Relaxed structures from a DFT study of these cases:
- the reaction Hf* + TMEDA(g) → Hf(TMEDA)* (TMEDA = tetramethylethylenediamine) at a top Hf atom (originally bonded to already come out onto the surface, 6.3 Å from its site, and has 6 F) on fluorinated monoclinic HfO2(-111), with 18.3 F per nm²
- the reaction Hf(TMEDA)* + 4 F* → Hf vacancy + HfF4(TMEDA)(g) (TMEDA = tetramethylethylenediamine) at a top Hf atom (originally bonded to already come out onto the surface, 6.3 Å from its site, and has 6 F) on fluorinated monoclinic HfO2(-111), with 18.3 F per nm²
- the reaction Hf* + 4 F* → Hf vacancy + HfF4(g) at a top Hf atom (originally bonded to already come out onto the surface, 6.3 Å from its site, and has 6 F) on fluorinated monoclinic HfO2(-111), with 18.3 F per nm²
- the reaction Hf* + 4 F* + TMEDA(g) → Hf vacancy + HfF4(TMEDA)(g) (TMEDA = tetramethylethylenediamine) at a top Hf atom (originally bonded to already come out onto the surface, 6.3 Å from its site, and has 6 F) on fluorinated monoclinic HfO2(-111), with 18.3 F per nm²
- a top Hf atom (originally bonded to already come out onto the surface, 6.3 Å from its site, and has 6 F) carrying 1 TMEDA (TMEDA = tetramethylethylenediamine) on fluorinated monoclinic HfO2(-111), with 18.3 F per nm²

They can include metastable forms and reference structures, such as a clean host or a free molecule. Learned potentials proposed many of the starting structures, and made any amorphous part.

A slab (C6F48H16Hf36N2O48), relaxed in r2SCAN+rVV10 with the first 48 atoms held:
156
Lattice="11.8704 0 0 -4.9449 11.0328 0 0 0 30" pbc="T T F"
F 9.338 1.95 6.002
F 3.736 5.632 6
F -1.868 9.308 6
F 6.496 1.331 6.55
F 0.893 5.012 6.549
F 7.156 8.689 6.55
F 2.478 2.904 6.79
F 8.741 6.584 6.793
F 3.136 10.257 6.793
F -0.059 2.375 6.91
F 6.208 6.051 6.912
F 0.603 9.726 6.913
F 7.902 3.656 7.112
F 2.297 7.333 7.113
F -3.308 11.009 7.113
F 10.588 0.273 7.436
F 4.982 3.952 7.436
F -0.624 7.63 7.437
O 4.238 0.622 7.831
Hf 9.644 2.478 7.787
O -1.368 4.301 7.831
Hf 4.039 6.155 7.787
O 4.898 7.978 7.832
Hf -1.566 9.832 7.787
Hf 6.326 0.195 8.047
Hf 0.721 3.875 8.045
Hf 6.986 7.552 8.046
Hf 3.796 2.488 8.232
Hf -1.809 6.166 8.234
Hf 4.457 9.844 8.233
F 8.348 0.873 8.5
F 2.743 4.551 8.499
F -2.862 8.229 8.502
Hf 0.484 0.349 8.714
Hf 6.749 4.027 8.713
Hf 1.143 7.705 8.713
F 1.806 2.053 8.871
O 5.873 2.157 8.941
F 8.072 5.729 8.873
O 0.267 5.835 8.941
F 2.467 9.407 8.875
O 6.533 9.512 8.942
O -0.677 2.062 9.205
O 5.588 5.74 9.205
O -0.017 9.419 9.206
O 8.494 3.226 9.455
O 2.889 6.904 9.455
O -2.716 10.583 9.456
O 3.791 2.925 10.182
O -1.797 6.54 10.177
O 4.48 10.283 10.155
O 6.559 0.212 10.468
O 0.976 3.847 10.498
O 7.286 7.569 10.471
O 0.225 0.235 10.784
O 6.472 3.948 10.818
O 0.868 7.612 10.819
Hf 5.44 2.002 11.116
Hf -0.073 5.622 11.096
Hf 6.165 9.318 11.086
O 4.871 7.776 11.185
O 4.173 0.428 11.303
Hf -0.328 2.231 11.301
Hf 5.976 6.005 11.289
Hf 0.359 9.679 11.321
O 9.562 1.694 11.492
Hf 8.515 3.511 11.512
O -1.351 4.041 11.47
O 4.048 5.365 11.548
Hf 2.93 7.147 11.501
Hf -2.699 10.837 11.528
Hf 8.32 0.116 11.649
O -1.583 9.057 11.566
Hf -2.851 7.471 11.704
Hf 2.75 3.804 11.773
O 1.739 1.895 12.043
O 8.039 5.563 11.983
O 2.417 9.235 11.967
O 7.18 1.925 12.305
O 1.671 5.585 12.308
O -3.98 9.275 12.362
O -1.145 6.538 12.597
O 5.095 10.193 12.601
O 4.416 2.857 12.71
O -0.396 1.38 13.292
O 6.043 6.368 13.334
O 0.501 10.091 13.374
O 3.38 7.488 13.515
O 8.552 3.681 13.593
O -2.426 10.969 13.701
O 8.083 0.087 13.804
O -3.167 7.272 13.843
O 2.28 3.603 13.935
F 0.878 7.472 13.938
Hf 1.395 1.698 14.146
Hf 7.717 5.462 14.119
Hf 2.263 9.157 14.068
F 6.253 3.814 14.282
F -0.001 4.949 14.253
Hf 10.257 0.016 14.395
Hf 7.623 2.055 14.427
F 6.325 8.755 14.522
F 5.576 1.412 14.626
Hf -1.123 6.773 14.555
Hf 4.277 3.354 14.747
Hf -3.402 9.185 14.677
O 3.97 5.311 14.845
Hf 1.893 5.625 14.805
O -1.358 8.726 14.849
Hf 4.88 7.146 14.975
O 9.549 1.753 15.087
F 4.075 9.293 15.136
Hf -0.628 10.65 15.124
F -4.589 10.905 15.112
F 3.209 1.663 15.362
F -2.463 5.513 15.441
F 0.471 2.359 15.722
F 6.59 5.996 15.707
F 1.138 9.544 15.706
F 2.671 7.301 15.786
F 7.892 3.212 16.148
F 0.233 6.505 16.051
F -2.454 10.429 16.135
F 7.501 0.863 16.315
F 8.114 8.249 16.306
F 1.968 4.564 16.391
F 4.975 3.236 16.525
F 5.196 10.957 16.572
F 5.033 7.594 16.833
F 4.786 0.186 16.893
Hf 9.178 1.712 17.131
H 0.828 0.914 17.38
H 3.704 9.483 17.73
H 0.383 3.189 17.803
H 2.048 10.147 17.765
H 6.851 10.643 18.148
C 0.32 0.611 18.288
C 2.958 9.992 18.337
F 8.942 3.126 18.414
N 11.112 1.59 18.586
C -0.105 2.919 18.737
N 8.423 0.276 18.796
H 6.529 1.207 18.767
H -0.848 3.665 19.001
H 1.041 0.612 19.112
H 2.732 9.379 19.215
H 5.174 10.21 19.314
C 7.311 0.976 19.493
H 0.654 2.861 19.524
C 9.563 0.021 19.722
C 10.47 1.224 19.878
H 7.665 1.899 19.944
H 9.912 2.09 20.23
H 6.896 0.315 20.259
H 11.249 0.998 20.616
H 4.224 10.748 20.698

A slab (C6F48H16Hf36N2O48), relaxed in r2SCAN+rVV10 with the first 48 atoms held:
156
Lattice="11.8704 0 0 -4.9449 11.0328 0 0 0 30" pbc="T T F"
F 9.338 1.95 6.002
F 3.736 5.632 6
F -1.868 9.308 6
F 6.496 1.331 6.55
F 0.893 5.012 6.549
F 7.156 8.689 6.55
F 2.478 2.904 6.79
F 8.741 6.584 6.793
F 3.136 10.257 6.793
F -0.059 2.375 6.91
F 6.208 6.051 6.912
F 0.603 9.726 6.913
F 7.902 3.656 7.112
F 2.297 7.333 7.113
F -3.308 11.009 7.113
F 10.588 0.273 7.436
F 4.982 3.952 7.436
F -0.624 7.63 7.437
O 4.238 0.622 7.831
Hf 9.644 2.478 7.787
O -1.368 4.301 7.831
Hf 4.039 6.155 7.787
O 4.898 7.978 7.832
Hf -1.566 9.832 7.787
Hf 6.326 0.195 8.047
Hf 0.721 3.875 8.045
Hf 6.986 7.552 8.046
Hf 3.796 2.488 8.232
Hf -1.809 6.166 8.234
Hf 4.457 9.844 8.233
F 8.348 0.873 8.5
F 2.743 4.551 8.499
F -2.862 8.229 8.502
Hf 0.484 0.349 8.714
Hf 6.749 4.027 8.713
Hf 1.143 7.705 8.713
F 1.806 2.053 8.871
O 5.873 2.157 8.941
F 8.072 5.729 8.873
O 0.267 5.835 8.941
F 2.467 9.407 8.875
O 6.533 9.512 8.942
O -0.677 2.062 9.205
O 5.588 5.74 9.205
O -0.017 9.419 9.206
O 8.494 3.226 9.455
O 2.889 6.904 9.455
O -2.716 10.583 9.456
O 3.791 2.924 10.183
O -1.798 6.537 10.176
O 4.478 10.283 10.152
O 6.558 0.217 10.465
O 0.972 3.846 10.495
O 7.287 7.563 10.467
O 0.223 0.235 10.784
O 6.475 3.945 10.818
O 0.864 7.612 10.818
Hf 5.444 2.003 11.116
Hf -0.074 5.621 11.095
Hf 6.166 9.314 11.079
O 4.874 7.772 11.178
O 4.174 0.432 11.308
Hf -0.326 2.231 11.301
Hf 5.973 6.001 11.283
Hf 0.356 9.681 11.323
O 9.558 1.692 11.492
Hf 8.514 3.502 11.52
O -1.354 4.039 11.481
O 4.044 5.366 11.541
Hf 2.926 7.149 11.503
Hf -2.701 10.84 11.532
Hf 8.313 0.113 11.646
O -1.583 9.056 11.566
Hf -2.85 7.472 11.699
Hf 2.746 3.806 11.769
O 1.74 1.895 12.043
O 8.039 5.558 11.986
O 2.403 9.24 11.964
O 7.175 1.924 12.325
O 1.67 5.585 12.299
O -3.984 9.271 12.356
O -1.146 6.538 12.596
O 5.088 10.184 12.587
O 4.438 2.88 12.707
O -0.405 1.39 13.292
O 6.03 6.34 13.335
O 0.497 10.097 13.383
O 3.403 7.528 13.501
O 8.529 3.672 13.62
O -2.424 10.952 13.695
O 8.078 0.083 13.793
O -3.168 7.271 13.836
O 2.275 3.601 13.936
F 0.883 7.465 13.938
Hf 7.712 5.469 14.111
Hf 2.258 9.163 14.076
Hf 1.391 1.686 14.166
F -0.009 4.943 14.252
Hf 10.27 0.016 14.367
F 6.277 3.8 14.445
Hf 7.628 2.035 14.462
F 6.318 8.743 14.511
Hf -1.125 6.768 14.553
F 5.576 1.429 14.664
Hf 4.252 3.362 14.728
Hf -3.397 9.181 14.674
O 3.955 5.324 14.814
Hf 1.875 5.607 14.837
O -1.356 8.717 14.851
Hf 4.869 7.151 14.963
O 9.52 1.707 15.109
Hf -0.628 10.644 15.137
F -4.579 10.892 15.081
F 4.069 9.307 15.155
F 3.224 1.643 15.328
F 9.393 5.521 15.448
F 0.519 2.331 15.742
F 6.6 6.017 15.713
F 1.131 9.532 15.72
F 2.67 7.305 15.771
F 0.228 6.503 16.055
F -2.453 10.421 16.132
F 7.462 0.768 16.326
F 8.012 3.144 16.313
F 8.108 8.244 16.303
F 1.976 4.572 16.416
F 5.293 10.947 16.526
F 4.766 3.312 16.569
F 5.017 7.578 16.836
F 4.779 0.197 16.906
Hf 9.182 1.568 17.177
H 3.644 9.324 17.688
H 6.497 3.683 17.937
H 5.951 2.006 18.056
F 10.598 2.48 18.053
H 5.817 9.62 18.228
H 2.315 10.296 18.337
C 6.443 2.818 18.585
C 3.292 9.872 18.559
H 8.656 4.323 18.735
N 4.283 10.934 18.888
N 7.809 2.407 18.987
H 11.331 0.022 19.115
C 5.614 10.287 19.058
H 3.212 9.172 19.398
H 5.866 3.076 19.479
C 8.492 3.604 19.537
H 6.808 0.752 19.772
C 7.656 1.382 20.046
H 9.455 3.339 19.964
H 5.607 9.705 19.985
C 8.902 0.555 20.175
H 7.853 4.061 20.3
H 9.758 1.177 20.448
H 7.408 1.866 20.997
H 3.833 10.827 20.955

A slab (C6F48H16Hf36N2O48), relaxed in r2SCAN+rVV10 with the first 48 atoms held:
156
Lattice="11.8704 0 0 -4.9449 11.0328 0 0 0 30" pbc="T T F"
F 9.338 1.95 6.002
F 3.736 5.632 6
F -1.868 9.308 6
F 6.496 1.331 6.55
F 0.893 5.012 6.549
F 7.156 8.689 6.55
F 2.478 2.904 6.79
F 8.741 6.584 6.793
F 3.136 10.257 6.793
F -0.059 2.375 6.91
F 6.208 6.051 6.912
F 0.603 9.726 6.913
F 7.902 3.656 7.112
F 2.297 7.333 7.113
F -3.308 11.009 7.113
F 10.588 0.273 7.436
F 4.982 3.952 7.436
F -0.624 7.63 7.437
O 4.238 0.622 7.831
Hf 9.644 2.478 7.787
O -1.368 4.301 7.831
Hf 4.039 6.155 7.787
O 4.898 7.978 7.832
Hf -1.566 9.832 7.787
Hf 6.326 0.195 8.047
Hf 0.721 3.875 8.045
Hf 6.986 7.552 8.046
Hf 3.796 2.488 8.232
Hf -1.809 6.166 8.234
Hf 4.457 9.844 8.233
F 8.348 0.873 8.5
F 2.743 4.551 8.499
F -2.862 8.229 8.502
Hf 0.484 0.349 8.714
Hf 6.749 4.027 8.713
Hf 1.143 7.705 8.713
F 1.806 2.053 8.871
O 5.873 2.157 8.941
F 8.072 5.729 8.873
O 0.267 5.835 8.941
F 2.467 9.407 8.875
O 6.533 9.512 8.942
O -0.677 2.062 9.205
O 5.588 5.74 9.205
O -0.017 9.419 9.206
O 8.494 3.226 9.455
O 2.889 6.904 9.455
O -2.716 10.583 9.456
O 3.789 2.925 10.184
O -1.794 6.54 10.176
O 4.48 10.285 10.153
O 6.556 0.214 10.463
O 0.977 3.848 10.501
O 7.287 7.569 10.466
O 0.223 0.235 10.783
O 6.471 3.945 10.818
O 0.868 7.611 10.821
Hf 5.437 2.002 11.114
Hf -0.071 5.623 11.098
Hf 6.167 9.316 11.082
O 4.873 7.775 11.176
O 4.174 0.428 11.308
Hf -0.324 2.231 11.303
Hf 5.973 6.003 11.284
Hf 0.358 9.678 11.327
O 9.561 1.694 11.503
Hf 8.516 3.511 11.511
O -1.351 4.041 11.471
O 4.044 5.364 11.545
Hf 2.93 7.149 11.507
Hf -2.7 10.84 11.529
Hf 8.313 0.112 11.641
O -1.582 9.057 11.57
Hf -2.85 7.471 11.697
Hf 2.744 3.803 11.776
O 1.745 1.89 12.041
O 8.04 5.566 11.973
O 2.409 9.241 11.969
O 7.172 1.92 12.308
O 1.672 5.585 12.315
O -3.981 9.274 12.358
O -1.142 6.536 12.598
O 5.095 10.192 12.593
O 4.416 2.859 12.716
O -0.384 1.386 13.289
O 6.031 6.346 13.33
O 0.499 10.089 13.384
O 3.41 7.529 13.504
O 8.523 3.687 13.589
O -2.424 10.961 13.704
O 8.075 0.085 13.796
O -3.165 7.268 13.832
O 2.266 3.59 13.945
F 0.884 7.467 13.944
Hf 7.708 5.467 14.108
Hf 2.268 9.162 14.086
Hf 1.399 1.68 14.169
F 6.245 3.805 14.306
F -0.011 4.933 14.256
Hf 10.245 0.043 14.364
Hf 7.605 2.048 14.421
F 6.329 8.701 14.507
Hf -1.126 6.763 14.556
F 5.577 1.411 14.668
Hf 4.262 3.36 14.738
Hf -3.408 9.17 14.672
O 3.952 5.315 14.819
Hf 1.873 5.604 14.833
O -1.361 8.714 14.865
O 9.54 1.797 15.002
Hf 4.873 7.15 14.97
Hf -0.635 10.636 15.134
F -4.612 10.859 15.078
F 4.093 9.324 15.16
F 3.226 1.66 15.364
F 9.39 5.52 15.44
F 6.586 5.979 15.71
F 1.147 9.564 15.723
F 0.507 2.251 15.785
F 2.667 7.306 15.763
F 0.234 6.491 16.054
F -2.48 10.428 16.129
F 7.884 3.234 16.176
F 7.595 0.863 16.329
F 8.113 8.229 16.304
F 1.986 4.543 16.407
F 10.202 0.05 16.545
F 4.954 3.302 16.537
F 5.022 7.561 16.838
F 4.745 0.18 16.908
Hf 9.296 1.847 17.053
F 10.296 3.407 17.48
H 0.341 0.55 17.914
H 5.993 2.141 17.925
H 7.206 4.17 18.077
H 0.258 2.205 18.541
H 5.701 9.993 18.503
H 6.583 0.652 18.664
C 0.021 1.164 18.753
C 6.506 1.73 18.788
N 10.426 1.015 18.945
N 7.859 2.334 18.905
C 7.694 3.814 18.979
H 8.665 4.295 19.073
H 4.114 10.412 19.123
C 5.181 10.618 19.221
H 0.544 0.835 19.657
H 5.931 1.958 19.693
H 7.07 4.056 19.844
H 10.362 2.878 19.88
C 9.991 1.87 20.072
C 8.485 1.856 20.168
H 5.506 10.362 20.234
H 8.13 0.842 20.355
H 10.438 1.512 21.008
H 8.145 2.475 21.005

A slab (C6F48H16Hf36N2O48), relaxed in r2SCAN+rVV10 with the first 48 atoms held:
156
Lattice="11.8704 0 0 -4.9449 11.0328 0 0 0 30" pbc="T T F"
F 9.338 1.95 6.002
F 3.736 5.632 6
F -1.868 9.308 6
F 6.496 1.331 6.55
F 0.893 5.012 6.549
F 7.156 8.689 6.55
F 2.478 2.904 6.79
F 8.741 6.584 6.793
F 3.136 10.257 6.793
F -0.059 2.375 6.91
F 6.208 6.051 6.912
F 0.603 9.726 6.913
F 7.902 3.656 7.112
F 2.297 7.333 7.113
F -3.308 11.009 7.113
F 10.588 0.273 7.436
F 4.982 3.952 7.436
F -0.624 7.63 7.437
O 4.238 0.622 7.831
Hf 9.644 2.478 7.787
O -1.368 4.301 7.831
Hf 4.039 6.155 7.787
O 4.898 7.978 7.832
Hf -1.566 9.832 7.787
Hf 6.326 0.195 8.047
Hf 0.721 3.875 8.045
Hf 6.986 7.552 8.046
Hf 3.796 2.488 8.232
Hf -1.809 6.166 8.234
Hf 4.457 9.844 8.233
F 8.348 0.873 8.5
F 2.743 4.551 8.499
F -2.862 8.229 8.502
Hf 0.484 0.349 8.714
Hf 6.749 4.027 8.713
Hf 1.143 7.705 8.713
F 1.806 2.053 8.871
O 5.873 2.157 8.941
F 8.072 5.729 8.873
O 0.267 5.835 8.941
F 2.467 9.407 8.875
O 6.533 9.512 8.942
O -0.677 2.062 9.205
O 5.588 5.74 9.205
O -0.017 9.419 9.206
O 8.494 3.226 9.455
O 2.889 6.904 9.455
O -2.716 10.583 9.456
O 3.805 2.922 10.186
O -1.786 6.568 10.172
O 4.471 10.252 10.171
O 6.582 0.214 10.471
O 1.005 3.874 10.527
O 7.273 7.572 10.466
O 0.225 0.243 10.808
O 6.476 3.931 10.825
O 0.867 7.596 10.821
Hf 5.466 1.996 11.12
Hf -0.076 5.635 11.106
Hf 6.167 9.329 11.088
O 4.878 7.783 11.245
O 4.197 0.422 11.297
Hf -0.299 2.293 11.293
Hf 5.971 5.995 11.29
Hf 0.358 9.673 11.305
O -1.388 4.088 11.352
O 9.566 1.688 11.463
Hf 8.527 3.489 11.521
O 4.034 5.369 11.524
Hf 2.932 7.149 11.519
Hf -2.681 10.834 11.511
O -1.59 9.041 11.555
Hf 8.337 0.117 11.67
Hf -2.858 7.456 11.692
Hf 2.769 3.794 11.782
O 1.84 1.835 11.998
O 8.017 5.561 11.979
O 2.381 9.22 11.972
O 7.187 1.879 12.356
O 1.678 5.584 12.37
O -4 9.249 12.378
O -1.17 6.526 12.616
O 5.162 10.269 12.645
O 4.459 2.893 12.719
O -0.335 2.105 13.254
O 5.975 6.249 13.359
O 0.404 10.004 13.377
O 8.551 3.674 13.605
O 3.401 7.565 13.562
O -2.443 10.963 13.668
O -3.225 7.253 13.832
O 3.052 10.978 13.804
O 2.253 3.541 13.932
F 0.832 7.398 13.977
Hf 1.322 1.71 14.078
Hf 7.685 5.424 14.109
Hf 2.114 9.109 14.088
F -0.101 4.888 14.263
Hf 7.672 1.974 14.498
F 6.315 3.694 14.511
F 5.468 1.335 14.576
Hf -1.185 6.756 14.577
F 6.079 8.698 14.565
Hf -3.485 9.18 14.588
Hf 5.002 10.64 14.587
F -4.78 10.916 14.651
Hf 4.268 3.245 14.762
O 3.899 5.191 14.829
Hf 1.796 5.497 14.815
O 9.651 1.541 14.866
O -1.465 8.707 14.888
Hf 4.788 6.981 15.031
Hf -0.734 10.632 15.124
F 3.108 1.661 15.409
F 9.328 5.549 15.473
F 3.774 9.27 15.47
F 6.564 5.931 15.729
F 1.009 9.501 15.737
F 2.626 7.085 15.825
F 0.228 2.144 15.879
F -2.666 10.467 16.04
F 7.409 0.896 16.136
F 0.167 6.431 16.063
F 8.397 3.147 16.181
F 7.894 8.327 16.231
F 1.849 4.373 16.363
F 4.921 3.177 16.573
F 10.371 0.022 16.672
Hf 10.17 2.156 16.776
F 4.589 0.131 16.916
F 4.968 7.472 16.869
F -1.302 3.925 17.346
H 1.543 0.928 17.56
H 6.909 2.375 17.959
H -4.594 10.719 17.986
H 7.515 0.162 18.066
H 1.172 3.23 18.052
C 0.852 0.59 18.324
N -0.132 1.661 18.607
H 7.938 3.664 18.613
H 4.141 10.636 18.638
N 8.799 1.725 18.673
C 7.617 2.632 18.74
C 8.293 0.326 18.804
C 0.652 2.879 18.939
H 1.425 0.371 19.231
H -0.001 3.674 19.285
H 10.745 0.193 19.723
H 7.14 2.511 19.717
H 1.379 2.629 19.718
H 7.878 0.198 19.809
C 10.947 1.262 19.791
C 9.659 2.041 19.844
H 9.855 3.115 19.828
H -0.338 1.426 20.703
H 9.107 1.814 20.763

A slab (C6F48H16Hf36N2O48), relaxed in r2SCAN+rVV10 with the first 48 atoms held:
156
Lattice="11.8704 0 0 -4.9449 11.0328 0 0 0 30" pbc="T T F"
F 9.338 1.95 6.002
F 3.736 5.632 6
F -1.868 9.308 6
F 6.496 1.331 6.55
F 0.893 5.012 6.549
F 7.156 8.689 6.55
F 2.478 2.904 6.79
F 8.741 6.584 6.793
F 3.136 10.257 6.793
F -0.059 2.375 6.91
F 6.208 6.051 6.912
F 0.603 9.726 6.913
F 7.902 3.656 7.112
F 2.297 7.333 7.113
F -3.308 11.009 7.113
F 10.588 0.273 7.436
F 4.982 3.952 7.436
F -0.624 7.63 7.437
O 4.238 0.622 7.831
Hf 9.644 2.478 7.787
O -1.368 4.301 7.831
Hf 4.039 6.155 7.787
O 4.898 7.978 7.832
Hf -1.566 9.832 7.787
Hf 6.326 0.195 8.047
Hf 0.721 3.875 8.045
Hf 6.986 7.552 8.046
Hf 3.796 2.488 8.232
Hf -1.809 6.166 8.234
Hf 4.457 9.844 8.233
F 8.348 0.873 8.5
F 2.743 4.551 8.499
F -2.862 8.229 8.502
Hf 0.484 0.349 8.714
Hf 6.749 4.027 8.713
Hf 1.143 7.705 8.713
F 1.806 2.053 8.871
O 5.873 2.157 8.941
F 8.072 5.729 8.873
O 0.267 5.835 8.941
F 2.467 9.407 8.875
O 6.533 9.512 8.942
O -0.677 2.062 9.205
O 5.588 5.74 9.205
O -0.017 9.419 9.206
O 8.494 3.226 9.455
O 2.889 6.904 9.455
O -2.716 10.583 9.456
O 3.805 2.914 10.181
O -1.79 6.585 10.169
O 4.477 10.3 10.167
O 6.612 0.19 10.496
O 1.012 3.877 10.507
O 7.251 7.557 10.482
O 0.209 0.266 10.806
O 6.48 3.943 10.816
O 0.885 7.617 10.822
Hf 5.489 1.983 11.115
Hf -0.112 5.652 11.097
Hf 6.152 9.339 11.108
O 4.201 0.421 11.226
O 4.85 7.778 11.241
Hf -0.263 2.308 11.255
O -1.38 4.084 11.276
Hf 5.974 5.992 11.289
Hf 0.371 9.687 11.307
Hf 8.543 3.501 11.517
Hf 2.934 7.157 11.485
Hf -2.678 10.85 11.513
O 9.673 1.694 11.62
O 4.014 5.368 11.569
O -1.563 9.041 11.557
Hf 8.384 0.116 11.732
Hf -2.858 7.485 11.713
Hf 2.791 3.743 11.785
O 1.749 1.844 12.046
O 8.024 5.549 11.985
O 2.443 9.211 12.028
O 7.246 1.907 12.289
O 1.627 5.592 12.342
O -3.971 9.275 12.3
O -1.181 6.503 12.641
O 5.071 10.148 12.647
O 4.48 2.835 12.688
F -0.17 2.657 13.328
O 5.989 6.323 13.329
O 0.469 10.084 13.353
O 8.722 3.689 13.601
O -2.275 10.973 13.581
O 3.198 7.33 13.657
O -3.212 7.356 13.834
O 2.393 3.679 13.927
O 8.048 0.037 13.954
F 0.719 7.531 14.034
Hf 7.68 5.406 14.087
Hf 2.145 9.175 14.1
O 0.175 0.091 14.209
Hf 1.457 1.655 14.24
Hf 7.703 2.137 14.459
O 6.449 3.81 14.512
Hf 2.024 5.656 14.451
F 6.235 8.739 14.526
F 0.008 5.217 14.599
Hf -1.275 6.912 14.609
Hf -3.531 9.383 14.557
F 5.691 1.356 14.69
Hf 5.195 10.754 14.654
F 9.769 1.681 14.795
Hf 4.511 3.407 14.769
O -1.475 8.866 14.939
O 3.992 5.328 14.986
Hf 4.931 7.1 15.023
Hf -0.692 10.733 15.075
F 3.356 1.708 15.167
F 3.948 9.084 15.253
F 9.301 5.555 15.447
F 6.695 6.226 15.717
F 1.129 9.752 15.727
F 0.786 2.351 15.885
F 2.169 7.262 15.915
F -2.824 10.843 15.884
F 8.051 8.508 16.247
F 7.751 2.093 16.361
F 1.721 5.025 16.45
F -0.402 6.869 16.537
F 5.596 10.584 16.51
F 4.719 3.212 16.651
H -0.541 3.961 16.717
F 4.435 0.067 16.937
F 4.677 7.214 16.903
H -1.773 4.94 17.533
C -1.004 4.188 17.672
Hf 1.287 6.606 17.815
H 1.4 3.206 17.958
H -1.624 8.363 17.997
H -1.465 3.274 18.061
F 1.821 8.415 18.115
N 0.03 4.669 18.622
H -0.288 9.389 18.561
C 0.946 3.53 18.889
C -1.009 8.632 18.854
H -2.047 6.369 18.95
F 2.476 5.95 19.141
H 0.37 2.695 19.304
N -0.296 7.432 19.366
H 1.718 3.836 19.588
H -1.659 9.03 19.639
C -1.293 6.4 19.738
C -0.623 5.057 19.892
H -1.351 4.294 20.19
H 1.165 8.631 20.292
C 0.469 7.847 20.572
H 0.148 5.097 20.663
H -1.804 6.692 20.663
H 1.033 7.009 20.976
H -0.228 8.222 21.328

A slab (C6F48H16Hf36N2O48), relaxed in r2SCAN+rVV10 with the first 48 atoms held:
156
Lattice="11.8704 0 0 -4.9449 11.0328 0 0 0 30" pbc="T T F"
F 9.338 1.95 6.002
F 3.736 5.632 6
F -1.868 9.308 6
F 6.496 1.331 6.55
F 0.893 5.012 6.549
F 7.156 8.689 6.55
F 2.478 2.904 6.79
F 8.741 6.584 6.793
F 3.136 10.257 6.793
F -0.059 2.375 6.91
F 6.208 6.051 6.912
F 0.603 9.726 6.913
F 7.902 3.656 7.112
F 2.297 7.333 7.113
F -3.308 11.009 7.113
F 10.588 0.273 7.436
F 4.982 3.952 7.436
F -0.624 7.63 7.437
O 4.238 0.622 7.831
Hf 9.644 2.478 7.787
O -1.368 4.301 7.831
Hf 4.039 6.155 7.787
O 4.898 7.978 7.832
Hf -1.566 9.832 7.787
Hf 6.326 0.195 8.047
Hf 0.721 3.875 8.045
Hf 6.986 7.552 8.046
Hf 3.796 2.488 8.232
Hf -1.809 6.166 8.234
Hf 4.457 9.844 8.233
F 8.348 0.873 8.5
F 2.743 4.551 8.499
F -2.862 8.229 8.502
Hf 0.484 0.349 8.714
Hf 6.749 4.027 8.713
Hf 1.143 7.705 8.713
F 1.806 2.053 8.871
O 5.873 2.157 8.941
F 8.072 5.729 8.873
O 0.267 5.835 8.941
F 2.467 9.407 8.875
O 6.533 9.512 8.942
O -0.677 2.062 9.205
O 5.588 5.74 9.205
O -0.017 9.419 9.206
O 8.494 3.226 9.455
O 2.889 6.904 9.455
O -2.716 10.583 9.456
O 3.798 2.896 10.184
O -1.787 6.585 10.175
O 4.476 10.301 10.169
O 6.608 0.186 10.5
O 1.012 3.87 10.523
O 7.262 7.566 10.485
O 0.218 0.272 10.806
O 6.476 3.939 10.816
O 0.879 7.617 10.823
Hf 5.488 1.979 11.114
Hf -0.116 5.652 11.107
Hf 6.155 9.343 11.106
O 4.856 7.786 11.209
O 4.205 0.414 11.257
Hf -0.277 2.306 11.253
O -1.385 4.081 11.271
Hf 5.972 6.001 11.282
Hf 0.378 9.681 11.327
Hf 8.537 3.498 11.516
O 4.016 5.367 11.549
Hf 2.936 7.173 11.472
Hf -2.672 10.834 11.516
O 9.664 1.694 11.611
O -1.562 9.035 11.567
Hf 8.377 0.102 11.744
Hf -2.859 7.482 11.724
Hf 2.802 3.758 11.783
O 8.014 5.554 11.975
O 2.435 9.212 12.036
O 1.749 1.829 12.084
O 7.24 1.894 12.296
O 1.636 5.604 12.336
O -3.971 9.289 12.314
O 5.093 10.167 12.648
O 4.487 2.84 12.687
O -1.196 6.468 12.666
F -0.172 2.654 13.33
O 5.973 6.343 13.319
O 0.458 10.032 13.389
O 8.689 3.691 13.587
O 3.253 7.337 13.572
O -2.275 10.972 13.611
O -3.21 7.368 13.834
O 2.412 3.685 13.908
O 8.029 0.008 13.957
F 0.69 7.484 14.036
Hf 7.642 5.402 14.068
Hf 2.141 9.12 14.141
Hf 1.475 1.671 14.199
O 0.196 0.123 14.303
Hf 7.687 2.122 14.449
Hf 2.06 5.711 14.429
O 6.438 3.795 14.544
F 6.239 8.754 14.532
F 0.045 5.132 14.575
Hf -1.291 6.865 14.646
Hf -3.525 9.372 14.589
F 5.65 1.349 14.677
F 9.752 1.675 14.681
Hf 5.185 10.757 14.655
Hf 4.495 3.396 14.773
O 4.009 5.332 14.97
Hf 4.913 7.113 15.041
O -1.458 8.81 15.013
Hf -0.689 10.705 15.122
F 3.313 1.714 15.215
F 3.974 9.097 15.25
F 9.19 5.586 15.43
F 6.668 6.217 15.709
F 2.305 7.349 15.729
F 1.139 9.732 15.77
F 0.776 2.611 15.856
F -2.77 10.788 15.938
F 7.725 1.945 16.348
F 8.007 8.501 16.265
F -1.583 3.585 16.35
F 1.781 4.905 16.362
F 5.511 10.672 16.535
F -0.57 6.306 16.582
F 4.671 3.251 16.671
F 4.755 7.264 16.931
F 4.492 0.111 16.955
Hf -0.002 4.238 17.176
H 8.631 5.235 17.66
H 2.518 6.716 17.911
H 0.936 7.512 17.942
H 8.927 2.976 18.138
F 0.501 2.893 18.421
H -2.248 6.505 18.376
C 1.642 6.919 18.517
C 9.172 5.532 18.554
H 2.809 4.534 18.809
N -1.671 4.506 18.862
N 1.017 5.643 18.944
C 9.49 3.211 19.037
H 10.215 2.422 19.224
H 8.466 5.604 19.387
H 1.953 7.481 19.404
C 2.095 4.84 19.574
H -0.55 6.861 19.589
H 8.802 3.29 19.885
C -0.023 5.974 19.945
H 1.691 3.951 20.045
C -0.987 4.831 20.134
H 2.615 5.455 20.317
H -0.46 3.932 20.458
H -1.73 5.081 20.901
H 0.449 6.239 20.899
